Relaxed structures: Pnma GaO2H(100) on R-3m Bi2Te2S(0001)

5 cells of GaO2H(100) on 4 of Bi2Te2S(0001), with [001] along [1-210]; the film is strained by −0.6% and −4.9% in the plane and +2.4% along its normal. The learned potential PET-MAD placed the film on the substrate, for up to three pairs of terminations. DFT then relaxed up to 6 Å on each side of the interface, with the rest of the substrate held and the rest of the film rigid, and the same atoms of each slab alone.

The interface (24 Bi, 40 Ga, 40 H, 80 O, 12 S and 24 Te atoms), relaxed in r2SCAN+rVV10:
220
Lattice="4.2592 0 0 0 14.7543 0 0 0 64" pbc="T T F"
Te 0.006 0.003 7.277
Te 2.135 3.692 7.277
Te 0.006 7.38 7.277
Te 2.135 11.069 7.277
Bi 2.135 1.235 9.049
Bi 0.005 4.924 9.049
Bi 2.135 8.612 9.049
Bi 0.005 12.301 9.049
S 0.005 2.462 10.791
S 2.134 6.15 10.791
S 0.005 9.839 10.791
S 2.134 13.527 10.791
Bi 0 0 12.516
Bi 2.13 3.689 12.516
Bi 0 7.377 12.516
Bi 2.13 11.066 12.516
Te 2.13 1.229 14.293
Te 0 4.918 14.293
Te 2.13 8.607 14.293
Te 0 12.295 14.293
Te 0 2.459 17.472
Te 2.13 6.148 17.472
Te 0 9.836 17.472
Te 2.13 13.525 17.472
Bi 0 0 19.249
Bi 2.13 3.689 19.249
Bi 0 7.377 19.249
Bi 2.13 11.066 19.249
S 2.13 1.229 20.979
S 0 4.918 20.979
S 2.13 8.607 20.979
S 0 12.295 20.979
Bi 0 2.459 22.709
Bi 2.13 6.148 22.709
Bi 0 9.836 22.709
Bi 2.13 13.525 22.709
Te 0 0 24.486
Te 2.13 3.689 24.486
Te 0 7.377 24.486
Te 2.13 11.066 24.486
Te 2.13 1.229 27.666
Te 0 4.918 27.666
Te 2.13 8.607 27.666
Te 0 12.295 27.666
Bi 0 2.459 29.443
Bi 2.13 6.148 29.443
Bi 0 9.836 29.443
Bi 2.13 13.525 29.443
S 2.104 3.696 31.149
S 0.016 0.001 31.184
S 0.02 7.382 31.178
S 2.107 11.074 31.172
Bi 2.119 1.236 32.922
Bi 0.003 4.912 32.877
Bi 2.122 8.611 32.923
Bi 0.001 12.297 32.888
Te 2.102 6.134 34.648
Te 0.016 2.47 34.698
Te 0.02 9.844 34.697
Te 2.101 13.543 34.654
O 2.742 0.931 37.696
O 2.742 3.901 37.697
O 2.737 6.851 37.737
O 2.725 9.791 37.733
O 2.745 12.733 37.734
H 1.782 0.931 37.891
H 1.782 3.901 37.894
H 1.78 6.852 37.96
H 1.77 9.791 37.962
H 1.789 12.733 37.961
Ga 3.551 2.415 38.689
Ga 3.554 5.367 38.714
Ga 3.552 8.32 38.721
Ga 3.553 11.263 38.72
Ga 3.558 14.22 38.711
O 0.473 0.943 39.14
O 0.47 3.891 39.139
O 0.477 12.741 39.149
O 0.479 6.842 39.151
O 0.471 9.791 39.157
O 2.559 2.413 40.3
O 2.557 5.365 40.315
O 2.561 8.318 40.327
O 2.564 11.268 40.325
O 2.566 14.219 40.315
Ga 1.446 0.938 40.799
Ga 1.445 3.888 40.799
Ga 1.446 6.842 40.812
Ga 1.447 9.794 40.815
Ga 1.448 12.745 40.809
H 3.713 2.413 41.306
H 3.707 5.364 41.316
H 3.703 8.324 41.322
H 3.704 11.271 41.323
H 3.702 14.219 41.321
O 0.392 2.411 41.684
O 0.388 5.364 41.688
O 0.385 8.32 41.694
O 0.386 11.27 41.694
O 0.384 14.218 41.69
O 2.171 0.936 42.761
O 2.171 3.887 42.761
O 2.171 6.838 42.761
O 2.171 9.788 42.761
O 2.171 12.739 42.761
H 3.1 0.96 43.163
H 3.1 3.911 43.163
H 3.1 6.862 43.163
H 3.1 9.813 43.163
H 3.1 12.764 43.163
Ga 1.093 2.409 43.63
Ga 1.093 5.36 43.63
Ga 1.093 8.311 43.63
Ga 1.093 11.262 43.63
Ga 1.093 14.213 43.63
O 4.253 0.929 44.171
O 4.253 3.88 44.171
O 4.253 6.831 44.171
O 4.253 9.782 44.171
O 4.253 12.732 44.171
O 2.125 2.407 45.27
O 2.125 5.358 45.27
O 2.125 8.309 45.27
O 2.125 11.259 45.27
O 2.125 14.21 45.27
Ga 3.223 0.935 45.811
Ga 3.223 3.885 45.811
Ga 3.223 6.836 45.811
Ga 3.223 9.787 45.811
Ga 3.223 12.738 45.811
H 0.973 2.427 46.281
H 0.973 5.378 46.281
H 0.973 8.329 46.281
H 0.973 11.28 46.281
H 0.973 14.231 46.281
O 0.043 2.41 46.682
O 0.043 5.361 46.682
O 0.043 8.312 46.682
O 0.043 11.263 46.682
O 0.043 14.213 46.682
O 2.539 0.933 47.755
O 2.539 3.884 47.755
O 2.539 6.835 47.755
O 2.539 9.786 47.755
O 2.539 12.737 47.755
H 1.611 0.921 48.159
H 1.611 3.872 48.159
H 1.611 6.823 48.159
H 1.611 9.774 48.159
H 1.611 12.725 48.159
Ga 3.615 2.407 48.628
Ga 3.615 5.358 48.628
Ga 3.615 8.309 48.628
Ga 3.615 11.26 48.628
Ga 3.615 14.211 48.628
O 0.455 0.934 49.163
O 0.455 3.885 49.163
O 0.455 6.836 49.163
O 0.455 9.787 49.163
O 0.455 12.738 49.163
O 2.584 2.41 50.27
O 2.584 5.361 50.27
O 2.584 8.312 50.27
O 2.584 11.262 50.27
O 2.584 14.213 50.27
Ga 1.486 0.93 50.806
Ga 1.486 3.881 50.806
Ga 1.486 6.832 50.806
Ga 1.486 9.783 50.806
Ga 1.486 12.734 50.806
H 3.739 2.384 51.273
H 3.739 5.335 51.273
H 3.739 8.286 51.273
H 3.739 11.237 51.273
H 3.739 14.188 51.273
O 0.407 2.407 51.678
O 0.407 5.358 51.678
O 0.407 8.309 51.678
O 0.407 11.26 51.678
O 0.407 14.211 51.678
O 2.189 0.928 52.752
O 2.189 3.879 52.752
O 2.189 6.83 52.752
O 2.189 9.781 52.752
O 2.189 12.731 52.752
H 3.129 0.93 53.133
H 3.129 3.881 53.133
H 3.129 6.832 53.133
H 3.129 9.783 53.133
H 3.129 12.734 53.133
Ga 1.128 2.403 53.632
Ga 1.128 5.354 53.632
Ga 1.128 8.304 53.632
Ga 1.128 11.255 53.632
Ga 1.128 14.206 53.632
O 0.011 0.928 54.12
O 0.011 3.878 54.12
O 0.011 6.829 54.12
O 0.011 9.78 54.12
O 0.011 12.731 54.12
O 2.092 2.401 55.3
O 2.092 5.352 55.3
O 2.092 8.303 55.3
O 2.092 11.254 55.3
O 2.092 14.205 55.3
Ga 3.275 0.926 55.726
Ga 3.275 3.877 55.726
Ga 3.275 6.828 55.726
Ga 3.275 9.779 55.726
Ga 3.275 12.729 55.726
H 0.774 2.401 56.517
H 0.774 5.352 56.517
H 0.774 8.303 56.517
H 0.774 11.254 56.517
H 0.774 14.204 56.517
O 4.077 2.4 56.739
O 4.077 5.351 56.739
O 4.077 8.302 56.739
O 4.077 11.252 56.739
O 4.077 14.203 56.739

The strained slab of Pnma GaO2H(100) alone (40 Ga, 40 H and 80 O atoms), relaxed in r2SCAN+rVV10:
160
Lattice="4.2592 0 0 0 14.7543 0 0 0 33.6" pbc="T T F"
O 2.742 0.94 7.282
O 2.741 3.891 7.283
O 2.743 6.843 7.281
O 2.742 9.793 7.281
O 2.741 12.745 7.282
H 1.784 0.941 7.491
H 1.784 3.891 7.492
H 1.785 6.843 7.49
H 1.784 9.794 7.491
H 1.783 12.746 7.49
Ga 3.542 2.415 8.29
Ga 3.543 5.366 8.289
Ga 3.543 8.318 8.288
Ga 3.542 11.268 8.29
Ga 3.542 14.219 8.29
O 0.465 0.939 8.726
O 0.464 3.89 8.727
O 0.465 6.842 8.727
O 0.465 9.793 8.726
O 0.464 12.743 8.727
O 2.549 2.416 9.894
O 2.55 5.367 9.893
O 2.549 8.319 9.891
O 2.55 11.268 9.894
O 2.548 14.218 9.894
Ga 1.434 0.94 10.386
Ga 1.435 3.892 10.386
Ga 1.436 6.843 10.385
Ga 1.435 9.793 10.385
Ga 1.434 12.743 10.386
H 3.692 2.418 10.895
H 3.692 5.371 10.895
H 3.692 8.318 10.897
H 3.692 11.268 10.897
H 3.69 14.221 10.896
O 0.372 2.415 11.269
O 0.373 5.368 11.269
O 0.373 8.317 11.269
O 0.373 11.266 11.271
O 0.371 14.218 11.269
O 2.158 0.935 12.342
O 2.158 3.885 12.342
O 2.158 6.836 12.342
O 2.158 9.787 12.342
O 2.158 12.738 12.342
H 3.087 0.959 12.744
H 3.087 3.91 12.744
H 3.087 6.86 12.744
H 3.087 9.811 12.744
H 3.087 12.762 12.744
Ga 1.079 2.408 13.211
Ga 1.079 5.359 13.211
Ga 1.079 8.31 13.211
Ga 1.079 11.261 13.211
Ga 1.079 14.211 13.211
O 4.24 0.928 13.752
O 4.24 3.879 13.752
O 4.24 6.83 13.752
O 4.24 9.78 13.752
O 4.24 12.731 13.752
O 2.112 2.406 14.851
O 2.112 5.356 14.851
O 2.112 8.307 14.851
O 2.112 11.258 14.851
O 2.112 14.209 14.851
Ga 3.21 0.933 15.393
Ga 3.21 3.884 15.393
Ga 3.21 6.835 15.393
Ga 3.21 9.786 15.393
Ga 3.21 12.737 15.393
H 0.96 2.426 15.862
H 0.96 5.377 15.862
H 0.96 8.328 15.862
H 0.96 11.279 15.862
H 0.96 14.229 15.862
O 0.03 2.409 16.263
O 0.03 5.36 16.263
O 0.03 8.31 16.263
O 0.03 11.261 16.263
O 0.03 14.212 16.263
O 2.526 0.932 17.336
O 2.526 3.883 17.336
O 2.526 6.834 17.336
O 2.526 9.785 17.336
O 2.526 12.736 17.336
H 1.598 0.92 17.74
H 1.598 3.871 17.74
H 1.598 6.822 17.74
H 1.598 9.772 17.74
H 1.598 12.723 17.74
Ga 3.602 2.406 18.21
Ga 3.602 5.357 18.21
Ga 3.602 8.308 18.21
Ga 3.602 11.259 18.21
Ga 3.602 14.209 18.21
O 0.442 0.933 18.744
O 0.442 3.884 18.744
O 0.442 6.835 18.744
O 0.442 9.786 18.744
O 0.442 12.737 18.744
O 2.571 2.409 19.851
O 2.571 5.359 19.851
O 2.571 8.31 19.851
O 2.571 11.261 19.851
O 2.571 14.212 19.851
Ga 1.472 0.929 20.387
Ga 1.472 3.88 20.387
Ga 1.472 6.831 20.387
Ga 1.472 9.782 20.387
Ga 1.472 12.732 20.387
H 3.726 2.383 20.854
H 3.726 5.334 20.854
H 3.726 8.284 20.854
H 3.726 11.235 20.854
H 3.726 14.186 20.854
O 0.395 2.406 21.259
O 0.395 5.357 21.259
O 0.395 8.308 21.259
O 0.395 11.259 21.259
O 0.395 14.21 21.259
O 2.176 0.927 22.333
O 2.176 3.878 22.333
O 2.176 6.828 22.333
O 2.176 9.779 22.333
O 2.176 12.73 22.333
H 3.116 0.929 22.714
H 3.116 3.88 22.714
H 3.116 6.831 22.714
H 3.116 9.781 22.714
H 3.116 12.732 22.714
Ga 1.115 2.401 23.213
Ga 1.115 5.352 23.213
Ga 1.115 8.303 23.213
Ga 1.115 11.254 23.213
Ga 1.115 14.205 23.213
O 4.257 0.926 23.701
O 4.257 3.877 23.701
O 4.257 6.828 23.701
O 4.257 9.779 23.701
O 4.257 12.73 23.701
O 2.079 2.4 24.881
O 2.079 5.351 24.881
O 2.079 8.302 24.881
O 2.079 11.252 24.881
O 2.079 14.203 24.881
Ga 3.262 0.925 25.307
Ga 3.262 3.876 25.307
Ga 3.262 6.827 25.307
Ga 3.262 9.777 25.307
Ga 3.262 12.728 25.307
H 0.761 2.4 26.098
H 0.761 5.351 26.098
H 0.761 8.302 26.098
H 0.761 11.252 26.098
H 0.761 14.203 26.098
O 4.064 2.399 26.32
O 4.064 5.349 26.32
O 4.064 8.3 26.32
O 4.064 11.251 26.32
O 4.064 14.202 26.32
